Relaxed structures: amorphous Ge23Ag21S30Te26

A learned potential made each cell by melting and quenching, and DFT then relaxed it at 0 K.

A cell of the glass, with its volume free (Ag20Ge22S29Te25), relaxed in r2SCAN+rVV10:
96
Lattice="13.5586 0 0 0 13.5586 0 0 0 13.5586" pbc="T T T"
Te 13.447 12.709 0.314
Te 7.408 5.372 0.38
S 5.852 12.717 0.545
Te 2.024 8.273 0.668
Te 1.459 5.552 1.088
Te 11.281 7.928 1.123
Ge 9.047 2.02 1.304
Ge 11.145 12.315 1.45
S 10.228 3.94 1.54
Ag 0.216 1.626 1.573
Ag 5.378 6.852 2.003
Te 2.535 13.322 2.022
S 10.106 0.425 2.52
Te 6.812 2.175 2.529
Ge 12.64 5.958 2.644
Te 5.778 9.522 2.632
Ag 2.852 2.451 2.712
Ge 0.523 9.594 2.727
Ge 8.502 9.899 2.681
Ag 5.084 12.381 2.918
Te 3.434 5.158 3.042
Ag 7.215 5.068 3.176
S 11.454 11.064 3.342
Te 9.255 7.422 3.558
S 0.021 2.887 3.668
Ag 7.651 13.44 3.752
S 0.201 7.568 3.914
S 2.394 9.932 4.132
Ag 6.508 7.524 4.621
Ag 11.558 8.42 4.77
S 8.187 11.236 4.794
S 0.346 12.969 4.808
Ag 2.611 7.172 4.954
Ge 0.957 1.579 5.146
Ge 10.344 11.674 5.247
S 3.164 1.804 5.299
Te 5.471 4.992 5.499
Ge 2.032 11.673 5.46
Te 4.351 12.924 5.521
S 10.385 0.293 5.839
Te 11.206 5.143 5.926
Te 7.883 3.677 5.995
S 4.991 10.398 5.994
S 1.633 5.069 6.675
Te 11.631 10.203 6.915
S 13.415 1.969 7.081
Ag 10.344 7.589 7.09
Ge 13.229 4.22 7.245
Ag 7.177 10.613 7.201
S 3.537 7.68 7.31
Te 7.535 7.71 7.32
S 1.751 11.03 7.592
Ge 3.682 9.885 7.751
Ge 9.113 5.323 7.896
Ge 10.454 0.195 8.092
Ge 7.616 2 8.126
Ge 4.063 3.716 8.082
Ge 1.575 6.827 8.386
Ge 6.7 13.104 8.458
Ag 9.276 9.666 8.73
S 3.601 1.353 8.8
S 9.795 2.214 8.784
S 8.926 12.286 8.944
Ag 1.182 1.01 9.152
S 5.012 10.605 9.393
S 12.8 4.03 9.472
S 11.457 7.681 9.465
Te 12.513 12.954 9.535
Te 6.434 3.671 9.814
Te 3.016 5.229 10.082
Te 6.076 7.132 10.138
Ge 12.063 5.89 10.519
S 2.261 9.055 10.48
Ge 4.958 1.619 10.568
S 6.439 13.516 10.767
Ag 1.393 3.234 11.114
Te 0.185 10.143 11.094
Te 7.932 8.894 11.245
Ag 10.815 9.228 11.407
Ag 10.47 13.369 11.448
S 10.204 5.093 11.537
Ge 4.023 10.235 11.476
Ag 13.066 1.026 11.598
S 2.89 12.247 11.704
S 0.223 6.339 11.85
S 9.418 1.846 12.61
Ag 6.773 10.958 12.644
Te 3.662 2.313 12.732
Te 5.061 6.237 12.713
Ge 13.239 8.29 12.887
S 13.059 3.065 13.03
Ge 10.9 3.538 12.994
Ag 9.257 7.182 12.971
Te 9.696 11.286 13.048
Ge 3.855 13.339 13.361
Ag 4.993 8.939 13.537

A cell of the glass, with its volume free (Ag22Ge24S31Te27), relaxed in r2SCAN+rVV10:
104
Lattice="13.9864 0 0 0 13.9864 0 0 0 13.9864" pbc="T T T"
Te 13.222 4.358 0.005
Ag 12.744 7.103 0.024
Ge 4.611 8.6 0.24
Ge 6.455 0.68 0.418
Ag 11.326 1.72 0.698
S 7.542 2.612 0.68
Ge 12.786 12.215 0.654
Ge 4.229 5.305 0.824
Te 6.268 11.205 1.054
Ge 1.746 4.125 1.199
Te 10.308 7.853 1.267
Ge 0.228 9.028 1.368
S 10.801 11.482 1.378
Ge 2.295 12.076 1.607
S 1.103 1.915 1.95
S 2.427 9.852 1.969
S 0.286 12.798 2.242
Ag 9.866 13.68 2.321
Te 7.152 13.512 2.64
Te 10.953 3.452 2.675
Te 5.618 7.559 2.65
Ge 9.837 5.809 2.82
Ag 9.103 9.854 2.796
S 4.481 2.499 2.961
Te 7.267 5.164 3.198
S 3.504 13.084 3.214
Ge 2.717 1.193 3.383
Ag 6.235 10.144 3.625
Te 1.652 5.177 3.691
Te 12.875 9.709 3.784
Te 12.103 0.128 3.996
Ge 13.866 2.393 4.21
Ag 12.919 5.007 4.231
Ag 0.432 7.501 4.21
Te 8.144 2.424 4.277
Ag 2.745 9.347 4.404
Ag 3.886 6.684 4.631
Ag 7.856 7.952 4.611
Ge 5.637 2.535 4.884
Ag 10.445 8.991 5.133
Ag 9.611 13.524 5.174
S 1.714 1.471 5.325
Te 10.667 6.273 5.273
Te 8.48 10.99 5.254
S 4.596 10.908 5.413
Ge 12.594 11.847 5.573
S 5.11 4.497 5.899
Ag 8.325 4.849 6.008
S 0.984 11.963 6.012
Ag 11.565 1.319 6.35
Ag 0.56 9.409 6.288
S 4.844 1.238 6.554
Te 2.743 7.855 6.897
Te 6.578 7.469 6.995
Ge 4.839 9.46 7.109
Ag 4.056 12.712 7.064
Ag 10.491 10.942 7.203
S 11.895 3.549 7.332
Ge 4.123 3.204 7.45
Te 8.829 0.588 7.582
S 2.067 3.96 7.953
Te 12.355 9.137 8.14
Ge 0.796 12.711 8.09
S 12.803 13.683 8.163
Ge 10.156 2.851 8.406
S 8.283 4.058 8.381
S 5.233 10.832 8.781
S 2.58 13.968 8.786
Te 10.655 6.934 8.901
Te 8.349 8.584 9.015
Te 9.445 12.405 9.363
S 4.976 3.344 9.482
S 1.185 11.075 9.604
Te 13.798 6.071 9.808
Ge 3.097 4.519 9.897
Ag 8.187 5.924 10.065
S 3.664 6.63 10.246
Ge 11.904 13.22 10.349
S 13.373 2.226 10.472
Ge 2.414 12.634 10.636
Ag 5.727 9.501 10.676
Ge 12.451 10.226 10.72
Te 7.631 1.716 10.788
Te 10.93 1.985 10.831
Ge 5.812 6.151 10.999
Ge 0.068 4.073 11.508
Te 9.826 9.856 11.466
S 2.245 3.566 11.717
Te 13.942 8.105 11.686
S 4.107 11.786 11.823
S 1.485 13.833 12.255
Te 9.442 5.151 12.438
Te 7.494 13.371 12.366
S 6.142 7.981 12.478
S 5.346 4.463 12.609
Ge 7.444 3.575 12.674
Ag 8.575 7.736 13.084
S 12.294 13.959 13.344
Ag 9.929 13.223 13.385
Ge 3.219 13.065 13.483
S 13.93 10.628 13.599
S 4.287 1.032 13.883
S 3.013 6.977 13.874
Ag 8.694 10.605 13.89

A cell of the glass, with its volume free (Ag20Ge22S29Te25), relaxed in r2SCAN+rVV10:
96
Lattice="13.5789 0 0 0 13.5789 0 0 0 13.5789" pbc="T T T"
Ag 12.747 11.388 0.02
Te 3.896 12.397 0.178
Ge 4.43 9.828 0.611
Ge 8.856 3.605 1.013
Ge 7.776 7.693 1.115
Te 8.389 12.634 1.229
S 6.756 2.831 1.407
S 9.72 8.742 1.525
Ag 13.124 1.834 1.76
Ag 11.177 4.167 1.913
Ge 12.504 7.672 2.052
Te 0.688 11.921 2.187
Te 2.129 2.804 2.322
Te 1.496 6.678 2.435
Ge 7.406 1.018 2.495
Te 11.813 13.129 2.927
Ag 6.821 11.315 3.115
Ag 2.622 0.3 3.163
Te 4.742 9.576 3.178
S 5.458 0.263 3.394
Te 6.648 7.377 3.441
Te 13.428 9.698 3.841
Te 9.342 5.778 3.96
S 8.938 1.611 4.096
Te 12.491 3.271 4.089
Ge 0.229 5.55 4.406
Ag 10.985 10.829 4.546
S 5.905 3.552 4.627
S 3.012 12.007 4.75
Ge 10.15 8.242 4.833
S 8.62 11.507 5.023
Ge 5.394 1.474 5.291
Ag 12.086 13.506 5.59
Ge 8.598 0.061 5.67
Te 12.533 7.399 5.836
Te 2.107 4.812 6.097
S 3.381 1.695 6.229
Ag 10.952 2.718 6.34
Ge 6.366 4.638 6.532
Ge 8.682 5.572 6.536
S 5.358 9.703 6.487
S 5.01 6.395 6.602
Ge 2.754 13.152 6.554
S 6.646 0.305 6.733
S 1.824 9.644 6.937
S 0.52 13.172 7.042
S 10.188 0.469 7.164
Ag 7.493 10.926 7.217
Te 8.928 8.089 7.342
Te 0.155 3.569 7.593
Te 11.688 10.551 7.662
S 10.086 4.521 7.839
Ge 3.767 10.254 7.887
S 6.348 3.124 8.139
Ge 3.163 6.608 8.203
Ag 12.235 5.86 8.288
Ag 6.233 8.114 8.304
S 3.799 12.427 8.401
Ge 0.376 9.716 8.644
Ag 10.997 8.216 9.276
Ge 0.337 13.365 9.303
Ag 9.286 0.244 9.651
S 3.575 4.84 9.683
S 2.035 1.221 9.794
Ge 5.773 4.529 9.767
S 7.01 6.361 9.929
Te 7.571 11.375 9.878
Te 0.093 7.516 10.015
Ag 10.392 11.159 9.964
S 12.15 2.697 10.126
Te 4.096 8.966 10.075
Ge 0.896 3.254 10.165
S 0.777 11.281 10.266
Te 6.609 0.439 10.433
Ge 11.778 0.464 10.456
Ge 8.543 2.809 10.696
S 9.624 7.961 11.424
Ag 3.02 11.379 11.375
S 6.314 3.265 11.524
Ge 9.749 5.617 11.75
Ag 5.688 6.663 12.098
Ag 2.374 0.599 12.206
Ag 1.032 4.525 12.45
S 10.542 11.21 12.461
Te 13.209 0.386 12.846
S 9.448 2.281 12.786
Ag 11.999 2.906 12.822
Te 6.622 9.202 12.874
Ag 6.48 13.167 12.987
Ge 10.633 9.103 13.06
Te 3.197 6.321 13.191
Te 12.096 5.582 13.289
S 2.662 8.742 13.349
Te 3.238 2.958 13.403
S 8.048 5.676 13.523
S 12.832 8.882 13.564

A cell of the glass, with its volume free (Ag22Ge24S31Te27), relaxed in r2SCAN+rVV10:
104
Lattice="14.0131 0 0 0 14.0131 0 0 0 14.0131" pbc="T T T"
Ge 4.541 0.445 0.164
Te 8.256 10.495 0.201
Ge 1.239 6.194 0.29
Te 3.357 10.173 0.579
S 4.981 2.568 0.673
Ge 12.515 13.559 0.841
Te 13.245 7.708 0.858
S 2.577 13.786 0.95
S 8.53 1.709 1.115
S 12.527 11.3 1.093
Ag 12.729 2.772 1.245
S 1.204 2.867 1.348
S 5.961 13.084 1.252
S 6.339 7.189 1.432
Ge 8.821 4.015 1.537
S 10.903 4.723 1.46
Ge 4.142 6.995 1.601
Ag 10.177 7.056 1.766
Ag 10.091 11.726 1.786
Ge 7.302 9.098 2.212
Ge 1.584 4.873 2.335
Ge 4.552 11.715 2.416
S 2.994 8.675 2.47
Ge 1.913 1.122 2.639
S 3.716 5.233 2.954
S 0.242 13.627 3.097
Ag 9.496 0.239 3.218
Ag 5.499 2.314 3.216
Te 13.664 9.162 3.218
S 8.87 8.199 3.516
Ag 10.993 9.477 3.503
S 6.172 10.507 3.487
Te 11.522 2.112 3.702
Te 7.405 4.305 3.681
S 0.105 5.01 4.032
S 3.147 1.987 4.177
S 3.307 12.088 4.158
S 10.022 11.811 4.348
Te 6.899 0.132 4.653
Ge 12.982 0.351 4.879
Ge 13.96 7.105 4.872
Ag 9.313 3.009 5.099
Ag 7.472 6.717 5.144
Te 5.01 7.83 5.319
Ge 11.705 12.391 5.697
Ge 10.829 5.374 5.753
Ag 3.091 0.18 5.977
Ag 5.162 12.143 5.953
S 1.698 7.846 6.053
S 5.044 3.567 6.23
Te 13.633 10.666 6.195
Ge 9.153 0.384 6.276
Ge 3.262 5.972 6.271
S 12.225 7.202 6.289
Ge 7.996 10.189 6.475
Ge 6.231 1.801 6.646
S 11.921 3.629 6.941
Te 0.439 0.88 6.991
S 8.299 2.299 7.387
Te 8.773 6.24 7.531
Te 5.533 9.493 7.566
Ag 3.197 2.565 7.728
Ge 1.103 12.38 7.745
Ag 3.485 11.458 8.098
Te 8.212 12.475 8.118
Te 4.883 0.117 8.189
Ag 0.37 7.845 8.182
Te 9.644 8.803 8.285
Te 11.035 12.369 8.3
Ag 12.366 9.748 8.658
Te 4.076 6.542 8.829
Ge 11.802 3.663 9.118
S 0.667 5.506 9.174
Ag 6.816 6.307 9.686
S 10.383 1.974 9.777
Ag 2.658 8.602 9.947
S 0.185 12.093 9.946
Te 3.101 4.163 9.984
S 13.647 2.816 10.1
Te 5.97 3.508 10.135
Te 11.111 5.85 10.442
Ag 8.768 8.16 10.81
Te 6.066 10.671 10.767
Ag 8.698 13.97 10.792
Te 13.912 8.842 10.894
Te 3.323 11.078 10.861
Ge 13.671 6.234 10.982
Ge 12.146 1.513 11.085
Ge 12.775 13.205 11.295
Ge 6.587 1.211 11.377
Te 6.204 8.098 11.768
Te 10.435 12.145 11.907
S 4.602 0.212 11.971
Ag 10.411 4.43 12.652
S 0.227 4.931 12.764
Ag 12.405 9.842 13.027
S 11.563 2.259 13.078
S 0.118 13.472 13.063
Te 7.705 4.855 13.282
Te 9.94 8.453 13.364
Ge 6.96 2.398 13.529
S 3.302 6.644 13.555
Ag 10.064 0.243 13.659
Ag 0.92 11.173 13.95

A cell of the glass, with its volume free (Ag20Ge22S29Te25), relaxed in r2SCAN+rVV10:
96
Lattice="13.53 0 0 0 13.53 0 0 0 13.53" pbc="T T T"
S 7.975 4.706 0.047
Ag 0.252 10.442 0.097
Te 13.31 7.774 0.393
S 4.004 12.913 0.38
S 1.457 4.049 0.557
Te 9.956 8.362 1.042
S 4.272 9.496 1.268
Te 7.984 0.386 1.397
Ag 2.037 6.293 1.408
Te 7.23 8.854 1.403
Ag 10.699 12.684 1.57
S 1.008 0.59 1.775
Te 10.235 2.471 1.843
S 5.024 5.748 1.78
Te 11.637 5.198 2.121
Ge 1.747 2.645 2.168
Te 1.788 10.332 2.504
S 3.926 2.24 2.624
Ag 7.35 11.196 2.813
Ge 3.045 12.809 2.893
Ag 12.275 1.154 3.074
Ge 4.818 4.157 3.329
Te 10.535 8.94 3.715
Ge 13.524 5.207 3.926
S 1.865 6.511 3.917
Te 9.795 11.682 4.026
S 5.437 12.214 4.003
S 0.702 3.078 4.156
S 6.669 3.231 4.24
Ge 9.259 3.288 4.263
Ag 10.058 5.873 4.332
Te 13.275 10.503 4.37
Te 7.579 6.837 4.813
S 4.296 9.088 4.757
S 9.224 1.052 4.899
Ge 13.009 13.219 5.014
Ge 3.562 5.433 5.126
S 12.389 6.217 5.58
S 1.774 13.265 5.575
Ge 5.477 10.778 5.65
Ge 6.477 4.692 6.12
Ge 4.026 7.553 6.306
S 6.019 0.898 6.613
S 7.451 10.356 6.601
Ag 1.279 2.038 6.707
Ag 0.376 9.357 6.824
Ge 8.249 1.222 6.919
S 2.908 4.21 6.892
S 12.459 3.035 7.043
Ag 10.168 11.492 6.994
S 11.325 9.198 7.121
Ge 7.868 8.139 7.213
S 12.454 12.928 7.242
Ge 1.004 11.822 7.315
Te 8.673 3.767 7.421
S 4.117 11.342 7.385
Ge 13.015 5.107 7.499
S 2.146 7.807 7.595
S 5.537 7.613 7.969
Ge 5.1 13.226 8.243
S 9.189 13.453 8.36
Ge 1.801 5.625 8.46
Ag 5.059 5.233 8.621
Te 2.97 1.148 8.835
S 11.223 5.827 8.775
Ag 12.908 1.454 8.979
Ge 11.313 8.059 8.959
Ag 4.083 9.46 9.199
S 1.76 12.683 9.368
Te 6.09 3.126 9.953
S 9.565 8.643 10.227
Ag 8.707 4.216 10.316
S 13.074 8.588 10.311
Ag 8.052 0.707 10.507
Te 5.949 12.471 10.549
Te 10.553 2.146 10.749
Te 1.023 2.488 11.024
Ag 2.453 5.404 10.975
Te 10.921 12.02 10.994
Ag 11.3 5.277 11.335
Te 2.676 9.876 11.52
Ge 0.037 6.592 11.609
Te 4.981 6.795 11.633
Te 8.874 6.583 11.834
Ge 11.281 9.493 11.872
Te 4.537 2.908 12.282
Te 7.008 10.19 12.401
Ag 1.975 0.534 12.74
Te 12.396 3.146 12.668
Ag 8.799 12.474 12.742
Ag 8.538 2.273 12.782
Ag 6.138 0.694 12.876
Ge 4.528 10.903 13.076
Te 12.601 12.796 13.104
Ge 5.796 4.953 13.313
Ge 3.209 7.915 13.368

A cell of the glass, with its volume free (Ag22Ge24S31Te27), relaxed in r2SCAN+rVV10:
104
Lattice="13.8966 0 0 0 13.8966 0 0 0 13.8966" pbc="T T T"
S 12.162 6.244 0.039
S 6.074 11.708 0.259
S 13.316 9.689 0.441
Ag 13.198 2.708 0.699
Te 7.517 7.223 0.815
S 4.052 6.261 0.92
Ge 9.276 9.133 0.968
Ge 3.241 4.281 1.175
Ag 1.034 12.798 1.35
Te 10.473 12.758 1.387
S 3.51 13.555 1.665
S 1.111 4.24 1.789
Te 7.021 0.905 1.874
Ge 6.61 3.598 1.906
Ge 4.696 11.757 2.099
Ge 11.855 6.784 2.187
Te 3.728 9.397 2.222
S 10.976 8.79 2.435
S 4.411 3.115 2.626
Ag 0.861 9.634 2.557
Ag 12.578 11.532 2.604
S 0.381 0.848 2.709
Ge 11.743 3.462 2.689
Te 8.237 10.887 2.68
S 10.228 1.822 3.148
S 10.478 5.392 3.197
Ag 6.554 8.304 3.174
S 13.784 7.081 3.325
Ge 1.454 2.857 3.72
Ge 6.239 0.198 4.248
S 5.499 11.959 4.238
Ge 8.867 7.543 4.402
Ge 12.911 0.823 4.568
S 13.06 3.242 4.619
S 7.672 3.654 4.817
Te 0.173 10.955 4.918
Te 2.875 7.972 5.034
Ge 9.186 2.02 5.091
Ge 2.192 12.895 5.059
Te 9.464 10.26 5.186
Ag 11.612 12.303 5.153
S 8.205 13.88 5.344
Ge 5.552 7.744 5.396
S 4.753 1.301 5.577
Te 13.071 6.686 5.686
S 0.971 0.797 6.108
S 5.365 5.519 6.067
Te 1.703 5.675 6.253
Ag 7.119 10.794 6.485
S 8.866 6.645 6.63
Ge 7.444 4.887 6.709
Ag 13.278 9.147 6.93
S 3.154 12.155 7.165
S 5.752 8.903 7.348
Ge 11.346 13.571 7.333
Te 10.398 2.228 7.357
Ge 4.575 13.86 7.398
Ag 3.253 9.433 7.632
Ge 13.579 0.667 8.014
Ag 4.03 6.586 7.984
Te 6.973 12.993 8.138
Ag 8.224 8.6 8.268
Te 10.918 9.68 8.403
S 0.269 2.827 8.475
S 3.921 1.461 8.958
Te 7.31 3.825 9.136
Ag 8.472 1.22 9.153
Te 11.766 5.711 9.218
Te 1.049 9.32 9.343
Te 10.637 12.227 9.592
S 0.74 13.363 9.606
Te 2.29 5.09 9.708
Ag 3.207 11.234 9.993
Ge 12.868 3.581 10.154
Te 5.672 6.117 10.231
S 11.459 1.845 10.302
Ge 2.384 0.759 10.473
Ag 9.422 5.072 10.538
Ag 12.17 8.2 10.465
Te 5.91 12.125 10.543
Te 8.01 7.628 10.847
Ge 2.186 7.475 10.858
Te 4.471 8.743 11.071
Ag 7.88 10.406 11.144
Ag 12.817 12.462 11.335
Ge 2.071 3.095 11.514
S 8.626 0.408 11.612
S 2.946 13.126 11.976
S 13.877 3.657 12.205
Ge 10.333 1.604 12.258
Ag 10.167 7.021 12.511
Te 10.237 9.97 12.568
Ge 13.252 7.998 12.754
Te 6.771 3.212 12.944
Ag 5.522 5.692 12.957
S 1.481 7.19 12.963
Te 0.895 11.251 13.057
S 3.457 2.837 13.238
Te 9.452 3.93 13.173
Ag 8.605 12.317 13.164
Ag 2.982 9.388 13.447
Te 12.195 0.295 13.534
Ag 5.822 9.11 13.549
Ge 4.983 0.069 13.692
